Relaxed surfaces of Ag2CuAsS4 (I-4)

Miller indices refer to the conventional cell with roughly a = 5.7 Å, c = 10.6 Å. A slab's termination, or an adsorbate's site, needn't be the most stable one. Unless it was free, the lattice is the bulk crystal's, which may come from another functional.

A (001) slab (6 Ag, 3 As, 3 Cu and 12 S atoms), relaxed in r2SCAN with the first 10 atoms held:
24
Lattice="5.6963 0 0 0 5.6963 0 0 0 29.9141" pbc="T T F"
Cu 0 0 12.371
Ag 2.848 2.848 12.371
S 4.532 1.466 13.666
S 1.165 4.23 13.666
Ag 2.848 0 14.957
As 0 2.848 14.957
S 1.382 1.684 16.249
S 4.314 4.013 16.249
Ag 0 0 17.543
Cu 2.848 2.848 17.543
Ag 0 0 8.162
S 3.848 1.434 8.444
S 1.849 4.262 8.444
Ag 0 2.848 9.642
As 2.848 0 9.792
S 1.463 1.168 11.079
S 4.233 4.528 11.079
S 4.032 1.377 18.832
S 1.664 4.32 18.832
As 2.848 0 20.114
Ag 0 2.848 20.266
S 1.67 1.287 21.495
S 4.027 4.41 21.495
Cu 0 0 21.567

A (001) slab (6 Ag, 3 As, 3 Cu and 12 S atoms), relaxed in r2SCAN with the first 8 atoms held:
24
Lattice="5.6963 0 0 0 5.6963 0 0 0 28.6199" pbc="T T F"
Cu 0 0 12.371
Ag 2.848 2.848 12.371
S 4.532 1.466 13.666
S 1.165 4.23 13.666
Ag 2.848 0 14.957
As 0 2.848 14.957
S 1.382 1.684 16.249
S 4.314 4.013 16.249
Ag 0 0 7.18
Cu 2.848 2.848 7.739
S 4.301 1.499 8.272
S 1.395 4.197 8.272
As 2.848 0 9.68
Ag 0 2.848 9.958
S 1.492 1.151 11.078
S 4.204 4.545 11.078
Ag 0 0 17.598
Cu 2.848 2.848 17.588
S 4.024 1.373 18.801
S 1.672 4.323 18.801
As 2.848 0 20.186
Ag 0 2.848 20.195
S 1.514 1.164 21.355
S 4.182 4.532 21.355

A (101) slab (12 Ag, 6 As, 6 Cu and 24 S atoms), relaxed in r2SCAN with the first 20 atoms held:
48
Lattice="6.5549 0 0 -1.6048 10.261 0 0 0 29.3688" pbc="T T F"
S 1.727 0.46 11.528
S 4.202 5.59 11.528
Ag 0.802 2.775 12.19
Ag 3.277 7.906 12.19
S 4.97 2.299 13.041
S 0.89 7.429 13.041
Cu 4.08 4.356 13.437
Cu 0 9.487 13.437
S 1.916 4.107 14.097
S 4.391 9.238 14.097
As 4.882 0.807 14.684
As 0.802 5.937 14.684
S 2.757 0.298 15.082
S 5.232 5.428 15.082
Ag 1.605 2.388 15.932
Ag 4.08 7.519 15.932
S 5.807 1.654 16.518
S 1.727 6.785 16.518
Ag 4.882 3.969 17.179
Ag 0.802 9.1 17.179
S 0.475 0.936 7.989
S 3.267 6.365 8.088
Ag 2.645 1.83 8.214
S 4.456 3.154 8.927
S 0.089 8.067 8.926
Cu 0.122 2.848 9.056
Cu 2.262 8.042 9.159
As 3.246 4.932 9.65
As -0.944 9.822 9.751
S 1.135 4.379 10.217
S 3.457 9.521 10.26
Ag 3.959 1.51 10.839
Ag -0.087 6.535 10.877
S 2.498 3.518 18
S 4.934 8.639 18.045
Cu 5.714 0.457 18.483
Cu 1.712 5.605 18.469
S -0.502 5.351 19.005
S 3.509 0.225 19.051
As 2.413 2.092 19.704
As 4.86 7.103 19.665
S 0.215 1.765 20.031
S 2.831 6.512 20.205
Ag 1.367 8.515 20.378
Ag 5.109 3.708 20.523
Ag -1.148 9.985 21.17
S 3.157 2.786 21.575
S -0.728 7.706 21.569

A (112) slab (8 Ag, 4 As, 4 Cu and 16 S atoms), relaxed in r2SCAN with the first 12 atoms held:
32
Lattice="6.5549 0 0 0 8.0558 0 0 0 27.0621" pbc="T T F"
Ag 1.605 0 12.592
Ag 4.882 2.014 12.592
Cu 1.605 4.028 12.592
As 4.882 6.042 12.592
S 2.757 5.888 13.219
S 5.996 4.241 13.264
S 5.807 7.842 13.507
S 2.495 2.168 13.555
Cu 5.685 0 15.77
As 2.407 2.014 15.77
Ag 5.685 4.028 15.77
Ag 2.407 6.042 15.77
S 1.055 2.247 7.159
As 0.872 2.038 9.176
Ag 4.123 4.045 9.8
Ag 0.912 6.027 9.879
Cu 4.07 0.197 10.028
S 5.316 1.963 9.98
S 1.904 0.209 10.067
S 1.752 3.785 10.338
S 4.986 6.272 10.376
S 0.277 1.864 16.352
S 3.537 0.231 16.486
S 3.362 3.808 16.688
S 6.526 6.186 16.753
Cu 2.877 4.556 18.695
Ag 2.81 7.567 18.724
Ag 0.468 1.916 18.886
As 6.359 6.004 18.976
S 0.923 4.242 19.733
S 4.304 5.828 19.764
S 0.672 7.758 19.994
